Relaxed structures from a DFT study of one CO molecule in hydrogenated amorphous carbon (a-C:H) with 36% H (modelled as C96H54)

They can include metastable forms, forms that only their symmetry keeps from distorting, and reference structures, such as a clean host or a free molecule. Many lattices were held, and may come from another functional. Learned potentials proposed many of the starting structures, and made any amorphous part.

A cell of the film with one added CO (97 C, 54 H and 1 O atoms), relaxed in r2SCAN+rVV10:
152
Lattice="10.7473 0.3536 -0.4012 0.3643 10.5451 0.0131 -0.4098 0.0125 10.3852" pbc="T T T"
C 9.928 5.796 -0.082
H 1.129 2.841 -0.018
C 3.318 7.908 0.135
C 6.343 5.517 0.22
C 7.658 5.833 0.21
C 0.373 7.963 0.167
C 9.825 10.347 0.2
H 3.459 2.258 0.315
H 5.694 2.531 0.317
H 1.165 4.947 0.439
C 8.04 8.355 0.36
H 3.74 3.978 0.591
H 2.565 6.017 0.724
C 10.26 8.063 0.74
H 9.476 1.875 0.817
C 6.611 8.747 0.761
C 5.401 6.584 0.853
C 8.224 6.951 1.01
C 9.243 9.126 0.993
H 0.295 0.803 1.146
C 10.014 0.95 1.054
C 9.734 6.718 1.107
H 3.182 8.25 1.168
O 7.082 1.213 1.258
H 6.608 9.708 1.274
H 4.59 6.081 1.391
C 7.458 2.253 1.532
C 6.144 7.614 1.749
H 4.176 1.278 2.225
C 7.467 7.109 2.269
C 8.864 9.326 2.437
H 1.71 1.654 2.511
C 10.252 6.28 2.455
C 10.032 0.756 2.593
H 3.506 3.635 2.705
H 0.314 5.201 2.793
H 4.818 9.063 2.757
H 7.38 6.184 2.85
H 9.821 1.741 3.034
C 5.478 8.22 2.997
C 7.984 8.237 3.145
C 1.794 0.838 3.238
H 5.812 2.8 3.164
H 10.529 3.861 3.194
C 9.326 10.36 3.161
C 4.374 1.19 3.302
H 4.405 5.759 3.323
H 5.115 0.393 3.421
C 0.707 0.09 3.494
H 7.983 3.82 3.454
H 4.871 7.501 3.558
H 7.874 2.056 3.68
C 3.916 3.625 3.724
C 9.94 6.693 3.716
C 4.971 2.507 3.804
C 6.679 8.659 3.816
C 4.614 4.921 3.977
C 3.065 0.84 4.063
H 1.829 3.273 4.106
C 10.023 3.919 4.149
C 8.992 7.744 4.148
H 1.162 9.833 4.241
C 8.678 3.922 4.279
C 8.614 10.698 4.432
C 7.688 1.362 4.478
H 3.528 10.394 4.547
C 2.746 3.285 4.708
C 5.526 5.001 4.947
C 10.641 6.134 4.882
C 6.756 9.187 5.031
H 6.106 5.911 5.113
H 2.207 5.248 5.226
C 2.918 1.857 5.252
C 5.425 2.442 5.269
C 9.127 8.472 5.284
H 0.793 1.443 5.382
C 10.602 4.613 5.361
C 8.138 9.622 5.489
C 6.723 1.635 5.554
C 8.304 4.185 5.658
H 5.888 9.372 5.662
H 6.341 0.662 5.796
C 2.432 4.338 5.792
H 0.364 8.824 5.76
C 5.698 3.855 5.89
C 10.493 8.461 5.934
C 1.662 1.481 6.044
C 4.243 1.814 6.089
C 0.251 6.689 6.204
H 4.439 0.751 6.296
C 9.427 4.547 6.325
H 10.024 10.784 6.304
H 1.782 0.478 6.49
C 7.126 3.777 6.508
C 1.162 3.939 6.552
H 3.603 5.841 6.696
C 7.331 2.255 6.902
C 3.406 4.797 6.929
C 8.142 10.072 7.038
C 1.46 2.491 7.124
C 4.715 4.03 7.138
H 5.206 6.655 7.086
H 7.353 5.743 7.217
C 8.817 1.812 7.335
C 9.478 10.841 7.255
C 4.197 2.579 7.441
C 0.722 6.268 7.449
C 10.683 8.75 7.433
H 8.226 9.098 7.532
C 9.785 2.701 7.656
C 7.114 4.761 7.651
C 9.575 4.232 7.799
C 1.114 4.901 7.767
C 7.01 10.752 7.835
C 6.425 1.542 7.944
C 2.764 2.458 7.98
C 5.296 6.319 8.126
C 10.313 9.855 8.134
C 5.653 4.823 8.176
C 0.49 2.094 8.289
C 2.553 4.828 8.281
H 2.73 1.441 8.409
C 0.512 7.205 8.398
H 6.384 10.081 8.403
H 6.163 6.862 8.512
H 0.695 1.051 8.56
C 5.092 2.024 8.589
C 8.258 4.429 8.617
H 4.646 1.084 8.944
C 0.164 4.387 8.874
H 8.061 3.423 9.01
C 4.121 6.655 8.963
H 5.755 8.666 9.032
C 2.46 3.447 9.06
C 2.956 6.011 9.091
C 0.942 3.141 9.332
C 5.677 4.322 9.639
C 10.547 9.779 9.649
H 7.779 8.332 9.659
C 4.865 3.037 9.836
H 6.643 3.846 9.751
C 8.362 5.318 9.815
C 0.668 6.861 9.824
H 2.593 8.726 9.842
H 4.619 9.658 9.932
C 5.224 8.745 9.981
H 8.615 10.765 9.955
C 0.076 5.379 10.067
C 3.39 3.201 10.215
C 2.145 6.658 10.204
C 4.329 7.536 10.151
H 0.716 10.005 10.254

A cell of the film with one added CO (97 C, 54 H and 1 O atoms), relaxed in r2SCAN+rVV10:
152
Lattice="10.7473 0.3536 -0.4012 0.3643 10.5451 0.0131 -0.4098 0.0125 10.3852" pbc="T T T"
C 10.002 5.806 -0.06
H 1.212 2.852 0.001
O 2.614 0.484 0.215
C 3.397 7.867 0.164
C 0.441 7.989 0.198
C 9.784 10.336 0.177
H 5.841 2.471 0.334
C 6.425 5.492 0.26
C 7.739 5.812 0.253
C 8.099 8.325 0.378
H 3.543 2.421 0.453
H 3.909 4.126 0.521
H 1.23 4.959 0.461
H 10.574 1.589 0.572
H 2.633 5.982 0.734
C 10.32 8.075 0.761
C 6.68 8.741 0.772
C 5.48 6.571 0.886
C 9.743 1.029 1.024
H 8.873 1.7 0.984
C 8.294 6.937 1.045
C 9.278 9.117 0.999
C 9.808 6.724 1.133
C 3.471 10.496 1.111
H 3.253 8.188 1.2
H 6.689 9.723 1.263
H 4.67 6.074 1.429
C 6.215 7.617 1.778
H 4.232 1.449 2.217
C 7.537 7.112 2.302
C 8.905 9.338 2.438
C 10.025 0.802 2.532
C 10.333 6.292 2.48
H 1.631 1.888 2.64
H 3.582 3.723 2.727
H 0.396 5.213 2.821
H 4.899 9.078 2.775
H 7.443 6.194 2.895
H 9.845 1.775 3.006
C 5.552 8.235 3.024
C 9.359 10.389 3.145
C 1.783 0.971 3.223
H 5.873 2.854 3.165
H 10.614 3.867 3.218
C 8.055 8.246 3.167
C 0.734 0.129 3.341
C 4.408 1.287 3.286
H 5.126 0.462 3.356
H 4.478 5.83 3.381
H 8.069 3.799 3.474
H 7.81 2.018 3.574
H 4.942 7.525 3.591
C 3.986 3.696 3.748
C 10.022 6.714 3.737
C 5.035 2.573 3.815
C 6.754 8.67 3.841
H 1.242 9.754 3.927
C 3.086 0.926 4.024
C 4.688 4.984 4.021
H 1.897 3.355 4.12
C 10.107 3.932 4.17
C 9.077 7.77 4.164
C 8.762 3.917 4.298
C 7.712 1.381 4.436
C 8.668 10.73 4.423
H 3.535 10.458 4.462
C 2.812 3.344 4.722
C 10.717 6.158 4.906
C 5.606 5.043 4.987
C 6.838 9.209 5.05
C 2.971 1.907 5.244
H 6.192 5.946 5.163
C 5.489 2.48 5.273
H 2.281 5.296 5.269
C 9.219 8.51 5.292
H 0.849 1.478 5.391
C 6.781 1.662 5.541
C 8.224 9.655 5.493
C 8.38 4.2 5.672
H 5.973 9.398 5.685
H 6.399 0.69 5.789
C -0.069 4.283 5.781
C 2.506 4.376 5.818
H 0.464 8.847 5.784
C 5.773 3.881 5.912
C 1.726 1.516 6.043
C 10.581 8.489 5.954
C 4.305 1.844 6.081
C 0.329 6.712 6.229
H 4.495 0.776 6.267
C 9.501 4.568 6.341
H 10.114 10.8 6.317
H 1.858 0.509 6.476
C 7.203 3.789 6.522
C 1.238 3.965 6.573
H 3.691 5.858 6.73
C 7.407 2.268 6.898
C 3.485 4.814 6.954
C 8.228 10.092 7.038
C 1.536 2.515 7.138
H 5.302 6.65 7.127
C 4.792 4.039 7.161
H 7.428 5.749 7.247
C 8.896 1.832 7.335
C 9.56 10.862 7.263
C 4.271 2.59 7.449
C 0.8 6.29 7.476
H 8.313 9.115 7.525
C 9.864 2.72 7.663
C 7.194 4.762 7.675
C 9.654 4.25 7.815
C 1.19 4.92 7.79
C 7.089 10.759 7.826
C 6.501 1.547 7.936
C 0.016 8.422 7.862
C 2.844 2.469 7.995
C 5.736 4.814 8.207
C 5.381 6.307 8.165
C 10.387 9.882 8.158
C 0.569 2.112 8.303
C 2.63 4.835 8.296
H 2.807 1.45 8.409
C 0.588 7.227 8.426
H 6.458 10.081 8.385
H 0.772 1.069 8.566
C 5.171 2.019 8.587
C 8.341 4.433 8.638
H 6.245 6.844 8.563
H 4.723 1.076 8.931
C 0.243 4.402 8.895
H 8.154 3.422 9.024
C 4.201 6.637 8.992
H 5.852 8.611 9.046
C 2.552 3.457 9.08
C 3.029 6.005 9.108
C 1.025 3.154 9.351
C 5.782 4.299 9.667
H 7.842 8.289 9.678
C 10.574 9.813 9.683
H 6.754 3.842 9.771
C 8.44 5.314 9.843
C 4.979 3.01 9.863
C 0.742 6.879 9.852
H 2.66 8.676 9.872
H 4.711 9.628 9.893
H 8.57 10.651 9.881
C 5.306 8.716 9.985
C 0.146 5.393 10.088
C 3.506 3.265 10.242
C 2.219 6.637 10.224
C 4.409 7.512 10.179
H 0.692 10.084 10.325

A cell of the film with one added CO (97 C, 54 H and 1 O atoms), relaxed in r2SCAN+rVV10:
152
Lattice="10.3163 0.1272 0.0438 0.1271 10.4999 -0.0639 0.0438 -0.0637 10.2282" pbc="T T T"
C 4.464 6.598 0.027
C 3.785 0.319 0.089
C 6.371 8.513 0.088
C 8.233 10.037 0.133
C 5.032 4.1 0.25
C 9.7 10.38 0.235
H 9.638 0.954 0.445
H 6.404 1.627 0.542
H 3.89 7.401 0.494
C 0.979 8.385 0.745
H 8.822 2.926 0.91
C 2.279 9.185 0.854
C 4.746 0.365 1.032
H 3.822 2.566 0.962
C 4.481 5.416 0.976
C 8.82 6.754 1.046
C 7.798 5.579 1.216
C 5.619 1.602 1.297
C 4.808 2.924 1.273
C 2.982 5.21 1.307
C 10.182 6.308 1.415
C 6.547 6.438 1.435
C 0.974 6.956 1.398
H 0.269 1.728 1.514
C 10.227 9.569 1.459
H 7.246 3.023 1.649
C 6.495 9.003 1.56
C 7.787 9.939 1.593
H 0.283 4.08 1.7
C 5.153 9.669 1.809
C 8.31 3.089 1.864
C 5.347 5.835 2.079
C 2.182 6.379 2.084
C 10.036 5.033 2.204
C 8.441 7.659 2.198
C 8.921 9.064 2.161
C 2.735 9.536 2.206
H 2.331 3.274 2.323
C 8.482 4.583 2.299
H 2.886 7.186 2.272
C 6.928 7.687 2.259
C 3.048 4.097 2.45
H 4.849 6.728 2.441
C 10.244 1.49 2.531
C 4.128 9.14 2.492
C 7.588 0.682 2.629
C 6.253 1.35 2.628
C 0.468 10.379 2.606
C 4.46 3.534 2.651
C 8.705 1.87 2.784
C 1.875 10.108 3.05
H 8.818 7.189 3.108
H 0.504 1.942 3.208
C 5.269 4.824 3.234
H 4.31 8.306 3.164
H 8.987 9.297 3.218
H 6.567 7.611 3.295
C 0.342 5.215 3.529
C 1.755 5.813 3.488
H 7.675 0.176 3.594
H 10.235 10.219 3.555
C 5.588 1.625 3.768
C 4.428 2.513 3.763
C 7.988 4.698 3.789
C 2.83 4.804 3.808
H 4.045 6.539 3.852
H 10.038 6.15 3.973
C 4.188 5.498 4.144
H 8.177 5.725 4.079
H 6.407 3.372 4.234
C 6.466 4.448 4.194
H 1.771 6.645 4.196
C 8.657 2.244 4.311
C 0.117 4.023 4.378
C 2.291 10.29 4.492
H 3.209 0.107 4.563
C 8.964 3.765 4.613
H 9.49 1.671 4.75
C 3.551 2.644 4.778
C 1.116 3.342 4.945
C 2.546 3.763 4.883
H 6.323 0.105 5.035
H 1.575 0.585 5.029
C 6.207 1.189 5.074
H 4.174 8.413 5.201
H 8.88 8.726 5.201
C 7.49 1.946 5.294
C 2.158 9.025 5.291
H 9.12 6.565 5.401
H 0.901 2.456 5.543
C 4.747 5.529 5.535
H 7.274 9.403 5.517
H 3.588 1.968 5.63
C 5.956 4.924 5.62
C 3.179 8.191 5.594
H 1.163 8.78 5.67
H 5.551 1.404 5.923
H 2.753 4.236 5.863
C 8.259 6.412 6.042
C 8.089 8.823 5.952
C 8.698 3.826 6.125
C 7.654 2.744 6.35
C 7.593 7.492 6.419
H 1.038 5.478 6.477
H 9.624 3.564 6.645
C 3.094 7.109 6.56
C 4.005 6.079 6.669
C 8.144 5.132 6.77
C 6.621 4.731 6.997
C 0.92 6.228 7.256
H 5.706 8.006 7.333
C 8.551 9.435 7.27
H 8.611 10.53 7.252
C 6.806 3.273 7.389
C 1.921 7.169 7.47
H 9.537 9.037 7.52
C 6.715 7.706 7.65
H 4.013 4.29 7.807
C 4.276 5.352 7.974
H 2.526 10.029 7.978
C 8.91 5.47 8.066
C 10.08 6.422 8.063
C 1.548 2.182 8.168
C 7.46 8.952 8.247
C 5.871 5.299 8.26
H 3.795 8.875 8.258
H 6.733 9.774 8.3
H 9.314 4.526 8.455
C 1.817 8.095 8.529
C 2.815 9.199 8.647
O 0.55 2.199 8.714
C 6.646 3.04 8.695
C 6.591 6.553 8.719
H 6.961 2.102 9.143
C 7.967 6.059 9.119
C 10.004 7.316 9.131
C 3.606 5.792 9.265
C 6.282 4.269 9.507
H 1.934 4.438 9.549
C 0.793 7.957 9.478
H 3.742 1.094 9.616
H 10.307 10.11 9.55
H 4.335 3.767 9.733
C 7.82 8.639 9.695
C 8.687 7.261 9.842
H 5.738 9.112 9.776
H 7.614 0.256 9.871
H 8.418 4.127 9.93
C 2.674 5.096 9.997
C 2.994 9.673 10.043
C 7.657 4.889 10.069
C 5.988 6.993 10.152

A cell of the film with one added CO (97 C, 54 H and 1 O atoms), relaxed in r2SCAN+rVV10:
152
Lattice="10.3163 0.1272 0.0438 0.1271 10.4999 -0.0639 0.0438 -0.0637 10.2282" pbc="T T T"
C 4.461 6.599 0.013
C 6.372 8.518 0.081
C 8.242 10.033 0.133
C 3.702 0.345 0.183
C 5.039 4.102 0.234
C 9.709 10.374 0.241
H 9.648 0.95 0.449
H 6.373 1.6 0.507
H 3.884 7.401 0.478
C 0.966 8.369 0.764
H 8.851 2.931 0.905
C 2.26 9.159 0.888
H 3.824 2.586 0.953
C 4.482 5.417 0.961
C 8.819 6.75 1.047
C 4.72 0.366 1.057
C 7.796 5.578 1.211
C 5.609 1.599 1.283
C 4.815 2.931 1.258
C 2.982 5.205 1.292
C 10.178 6.297 1.413
C 6.546 6.44 1.425
C 0.967 6.945 1.401
H 0.292 1.712 1.514
C 10.224 9.563 1.472
H 7.263 3.009 1.62
C 6.494 9.003 1.556
C 7.789 9.938 1.591
H 0.283 4.071 1.694
C 5.151 9.66 1.81
C 8.323 3.086 1.852
C 5.345 5.84 2.066
C 2.182 6.372 2.071
C 10.037 5.024 2.198
C 8.439 7.656 2.198
C 8.917 9.062 2.166
C 2.729 9.508 2.237
H 2.342 3.273 2.314
C 8.483 4.579 2.292
H 2.886 7.181 2.253
C 6.927 7.687 2.252
C 3.055 4.1 2.437
H 4.843 6.732 2.424
C 10.258 1.484 2.531
C 4.132 9.129 2.506
C 7.596 0.687 2.617
C 6.265 1.359 2.601
C 4.469 3.543 2.634
C 0.468 10.371 2.62
C 8.72 1.87 2.775
H 8.813 7.186 3.109
C 1.871 10.094 3.074
H 0.518 1.94 3.207
C 5.274 4.832 3.223
H 4.329 8.299 3.179
H 8.975 9.294 3.224
H 6.562 7.609 3.287
C 0.349 5.213 3.519
C 1.76 5.812 3.476
H 7.667 0.187 3.587
H 10.224 10.222 3.566
C 5.604 1.64 3.737
C 4.437 2.518 3.733
C 7.994 4.699 3.782
C 2.837 4.806 3.796
H 4.047 6.544 3.843
H 10.044 6.147 3.963
C 4.192 5.503 4.134
H 8.185 5.726 4.068
H 6.409 3.379 4.224
C 6.471 4.455 4.185
H 1.776 6.646 4.182
C 8.675 2.25 4.302
C 0.128 4.026 4.373
C 2.286 10.294 4.514
H 3.206 0.109 4.578
C 8.977 3.771 4.607
H 9.508 1.678 4.74
C 3.548 2.639 4.737
C 1.125 3.349 4.946
C 2.556 3.763 4.866
H 1.57 0.595 5.041
C 6.217 1.231 5.046
H 6.283 0.142 5.077
H 4.171 8.426 5.214
H 8.877 8.738 5.189
C 7.51 1.96 5.274
C 2.156 9.036 5.321
H 9.125 6.576 5.392
C 4.75 5.535 5.528
H 7.278 9.426 5.528
H 3.567 1.943 5.569
H 0.913 2.479 5.568
C 5.959 4.931 5.61
C 3.179 8.202 5.615
H 1.164 8.793 5.708
H 2.781 4.224 5.848
H 5.566 1.533 5.854
C 8.092 8.834 5.948
C 8.265 6.422 6.034
C 8.713 3.833 6.119
C 7.669 2.751 6.337
C 7.595 7.5 6.41
H 1.052 5.483 6.486
H 9.639 3.575 6.643
C 3.101 7.117 6.576
C 4.009 6.082 6.666
C 8.152 5.14 6.761
C 6.628 4.737 6.986
C 0.928 6.23 7.266
H 5.715 8.025 7.335
C 8.573 9.428 7.268
H 8.644 10.522 7.259
C 6.818 3.28 7.375
O 4.722 0.421 7.54
C 1.929 7.171 7.491
H 9.557 9.017 7.506
C 6.722 7.712 7.645
C 4.072 1.345 7.69
H 4.022 4.286 7.793
C 4.282 5.347 7.964
H 2.411 10.05 8.041
C 8.912 5.473 8.06
C 10.084 6.422 8.066
C 5.876 5.302 8.249
C 7.481 8.948 8.246
H 3.744 8.952 8.259
H 6.765 9.774 8.299
H 9.315 4.526 8.447
C 1.811 8.089 8.556
C 6.661 3.047 8.682
C 6.593 6.557 8.711
C 2.766 9.223 8.683
H 6.977 2.109 9.13
C 7.968 6.061 9.115
C 10.002 7.309 9.139
C 3.607 5.784 9.252
C 6.289 4.272 9.495
H 1.965 4.391 9.528
C 0.785 7.945 9.497
H 10.32 10.099 9.561
H 4.345 3.765 9.715
C 7.827 8.636 9.695
H 3.552 1.181 9.823
C 8.685 7.257 9.844
H 5.744 9.125 9.768
H 7.627 0.252 9.868
H 8.422 4.131 9.925
C 2.679 5.08 9.981
C 7.658 4.891 10.063
C 5.986 6.998 10.14
C 2.951 9.676 10.087

A cell of the film with one added CO (97 C, 54 H and 1 O atoms), relaxed in r2SCAN+rVV10:
152
Lattice="10.3163 0.1272 0.0438 0.1271 10.4999 -0.0639 0.0438 -0.0637 10.2282" pbc="T T T"
C 4.415 6.581 0.015
C 3.736 0.304 0.078
C 6.322 8.496 0.076
C 8.184 10.021 0.121
C 4.982 4.084 0.238
C 9.651 10.364 0.224
H 9.587 0.939 0.436
H 6.356 1.612 0.531
H 3.841 7.385 0.482
C 0.93 8.369 0.733
C 2.23 9.169 0.842
H 8.776 2.909 0.899
C 4.698 0.349 1.02
H 3.774 2.549 0.952
C 4.431 5.4 0.964
C 8.771 6.737 1.034
C 7.749 5.563 1.204
C 5.571 1.586 1.286
C 4.76 2.908 1.262
C 2.932 5.194 1.296
C 10.133 6.292 1.404
C 6.498 6.421 1.423
C 0.925 6.94 1.386
C 10.177 9.553 1.447
H 0.222 1.711 1.503
C 6.446 8.987 1.548
H 7.199 3.006 1.635
C 7.738 9.922 1.581
H 0.234 4.064 1.687
C 5.104 9.653 1.797
C 8.262 3.072 1.852
C 5.298 5.819 2.067
C 2.133 6.363 2.072
C 8.872 9.047 2.149
C 9.988 5.016 2.192
C 8.392 7.642 2.187
C 6.879 7.671 2.247
C 2.687 9.518 2.193
H 2.282 3.258 2.312
C 8.433 4.566 2.287
H 2.837 7.17 2.26
C 2.999 4.081 2.438
H 4.799 6.712 2.429
C 10.195 1.473 2.52
C 4.079 9.124 2.48
C 7.539 0.665 2.617
C 6.204 1.333 2.616
C 4.411 3.518 2.639
C 0.419 10.362 2.594
C 8.657 1.853 2.772
C 1.826 10.091 3.038
H 8.768 7.172 3.096
H 0.456 1.925 3.197
C 5.22 4.808 3.223
H 4.261 8.289 3.152
H 8.937 9.281 3.206
H 6.518 7.594 3.283
C 0.293 5.199 3.516
C 1.706 5.797 3.476
H 10.187 10.202 3.544
H 7.626 0.16 3.582
C 5.54 1.609 3.757
C 4.38 2.497 3.752
C 7.939 4.681 3.777
C 2.781 4.788 3.796
H 3.996 6.523 3.84
H 9.989 6.133 3.961
C 4.139 5.482 4.132
H 8.129 5.708 4.067
H 6.358 3.355 4.223
C 6.417 4.432 4.183
H 1.722 6.629 4.184
C 8.608 2.227 4.3
C 0.069 4.006 4.366
H 3.161 0.091 4.55
C 2.243 10.274 4.48
C 8.916 3.749 4.602
H 9.441 1.653 4.738
C 3.502 2.628 4.766
C 1.067 3.326 4.933
C 2.498 3.747 4.871
H 6.275 0.089 5.024
H 1.527 0.571 5.016
C 6.158 1.173 5.062
H 4.125 8.398 5.19
H 8.833 8.709 5.19
C 7.441 1.93 5.282
C 2.11 9.01 5.279
H 9.071 6.548 5.389
H 0.853 2.441 5.533
C 4.698 5.513 5.524
H 7.226 9.386 5.504
H 3.539 1.952 5.618
C 5.907 4.908 5.608
C 3.13 8.176 5.582
H 1.115 8.766 5.658
H 5.502 1.387 5.911
H 2.705 4.22 5.851
C 8.04 8.806 5.94
C 8.21 6.396 6.03
C 8.65 3.809 6.113
C 7.606 2.727 6.339
C 7.545 7.475 6.407
H 0.991 5.461 6.467
C 3.045 7.094 6.549
H 9.576 3.549 6.634
C 3.956 6.063 6.657
C 8.095 5.115 6.759
C 6.572 4.714 6.986
C 0.872 6.211 7.245
H 8.563 10.513 7.24
H 5.657 7.989 7.321
C 8.502 9.418 7.258
C 6.757 3.256 7.378
C 1.872 7.154 7.458
H 9.488 9.02 7.508
C 6.666 7.689 7.638
H 3.963 4.274 7.795
C 4.226 5.335 7.962
H 2.459 10.023 7.971
C 1.522 2.171 8.136
C 8.861 5.454 8.054
C 10.031 6.406 8.051
C 5.821 5.283 8.248
H 3.738 8.875 8.235
C 7.411 8.935 8.235
H 6.684 9.757 8.289
H 9.265 4.509 8.444
C 1.766 8.081 8.516
C 2.76 9.19 8.633
O 0.509 2.158 8.654
C 6.596 3.023 8.683
C 6.541 6.537 8.707
H 6.91 2.085 9.131
C 7.918 6.043 9.107
C 9.955 7.299 9.12
C 3.556 5.776 9.253
C 6.232 4.252 9.495
H 1.885 4.42 9.537
C 0.743 7.941 9.466
H 10.258 10.097 9.539
H 3.691 1.08 9.607
H 4.285 3.75 9.722
C 7.771 8.623 9.683
C 8.638 7.244 9.83
H 5.689 9.095 9.764
H 7.565 0.239 9.86
H 8.368 4.11 9.918
C 2.624 5.08 9.985
C 2.944 9.658 10.031
C 7.607 4.873 10.057
C 5.939 6.976 10.14

A cell of the film with one added CO (97 C, 54 H and 1 O atoms), relaxed in r2SCAN+rVV10:
152
Lattice="10.3163 0.1272 0.0438 0.1271 10.4999 -0.0639 0.0438 -0.0637 10.2282" pbc="T T T"
C 4.46 6.632 0.028
C 3.769 0.33 0.071
C 6.417 8.516 0.064
C 8.275 10.007 0.127
C 5.001 4.137 0.243
C 9.729 10.383 0.24
H 9.647 0.96 0.45
H 6.41 1.641 0.515
H 3.897 7.441 0.497
C 0.982 8.38 0.761
H 3.816 2.579 0.949
H 8.859 2.937 0.917
C 2.283 9.184 0.853
C 4.748 0.374 0.994
C 4.465 5.449 0.978
C 8.825 6.732 1.074
C 7.79 5.573 1.228
C 5.618 1.617 1.263
C 4.801 2.944 1.254
C 2.97 5.238 1.311
C 10.183 6.301 1.447
C 6.544 6.45 1.436
C 0.967 6.961 1.428
H 0.283 1.735 1.543
C 6.51 9.016 1.534
C 10.241 9.571 1.469
H 7.264 3.016 1.615
C 7.805 9.939 1.58
H 0.284 4.073 1.722
C 5.166 9.68 1.772
C 8.321 3.09 1.858
C 5.337 5.86 2.079
C 2.175 6.392 2.105
C 10.036 5.025 2.224
C 8.44 7.661 2.208
C 8.93 9.067 2.165
C 2.751 9.544 2.198
H 2.326 3.288 2.305
C 8.476 4.579 2.304
H 2.874 7.202 2.298
C 6.928 7.703 2.25
C 3.04 4.112 2.441
H 4.847 6.756 2.444
C 4.148 9.159 2.473
C 7.588 0.691 2.608
C 6.25 1.36 2.592
C 10.246 1.488 2.552
C 4.453 3.551 2.635
C 0.48 10.376 2.615
C 8.705 1.874 2.782
C 1.893 10.121 3.044
H 8.803 7.201 3.128
H 0.497 1.933 3.243
C 5.257 4.847 3.227
H 4.34 8.335 3.155
H 8.991 9.307 3.221
H 6.556 7.642 3.284
C 0.338 5.215 3.545
C 1.747 5.815 3.502
H 7.661 0.183 3.573
H 10.259 10.205 3.569
C 5.573 1.63 3.726
C 4.42 2.524 3.738
C 7.98 4.708 3.784
C 2.821 4.806 3.807
H 4.017 6.549 3.838
H 10.031 6.15 3.985
C 4.17 5.512 4.137
H 8.175 5.736 4.063
H 6.375 3.407 4.239
C 6.452 4.481 4.189
H 1.766 6.64 4.219
C 8.629 2.266 4.304
C 0.111 4.027 4.398
C 2.309 10.314 4.482
H 3.234 0.11 4.553
C 8.954 3.781 4.616
H 9.43 1.671 4.779
C 3.547 2.647 4.76
C 2.544 3.765 4.883
H 6.374 0.126 4.982
H 1.606 0.625 5.007
C 6.191 1.202 5.028
C 1.109 3.347 4.969
H 8.75 8.725 5.09
C 7.426 2.021 5.233
H 4.158 8.425 5.194
C 2.151 9.059 5.289
H 9.113 6.584 5.392
C 4.728 5.56 5.528
H 3.591 1.959 5.602
H 0.896 2.476 5.59
C 5.943 4.973 5.613
C 3.162 8.214 5.59
H 1.153 8.832 5.672
H 7.309 9.538 5.766
H 5.519 1.381 5.868
H 2.766 4.237 5.859
C 8.248 6.417 6.024
C 8.088 8.802 5.958
C 8.66 3.845 6.116
C 7.576 2.818 6.304
C 7.527 7.472 6.366
H 1.055 5.462 6.489
C 3.072 7.135 6.554
H 9.553 3.518 6.661
C 3.987 6.111 6.663
C 8.14 5.155 6.769
C 6.602 4.79 6.993
C 0.932 6.198 7.278
C 8.794 9.097 7.27
C 6.738 3.344 7.369
H 5.752 8.095 7.435
H 9.652 8.44 7.351
H 9.19 10.117 7.382
C 1.905 7.176 7.472
O 6.991 0.772 7.696
C 8.067 1.198 7.654
C 6.744 7.679 7.663
H 4.005 4.333 7.814
C 4.261 5.398 7.973
H 2.379 10.088 8.016
C 8.905 5.445 8.076
C 10.106 6.357 8.107
H 3.717 8.984 8.177
H 7.011 9.653 8.226
C 5.85 5.347 8.262
C 7.654 8.795 8.251
H 9.266 4.475 8.446
C 1.793 8.104 8.53
C 2.749 9.247 8.631
C 6.553 3.119 8.683
C 6.598 6.559 8.723
C 7.97 6.041 9.133
H 6.745 2.197 9.192
C 10.037 7.242 9.181
C 3.59 5.835 9.267
C 6.233 4.327 9.496
H 1.936 4.457 9.542
C 0.798 7.929 9.501
H 3.701 1.113 9.611
H 10.351 10.12 9.563
H 4.294 3.809 9.737
C 7.9 8.573 9.717
H 5.836 9.138 9.713
H 7.636 0.193 9.853
H 8.359 4.095 9.934
C 8.717 7.212 9.881
C 2.661 5.133 9.996
C 2.977 9.682 10.034
C 7.629 4.886 10.077
C 5.993 7.01 10.145
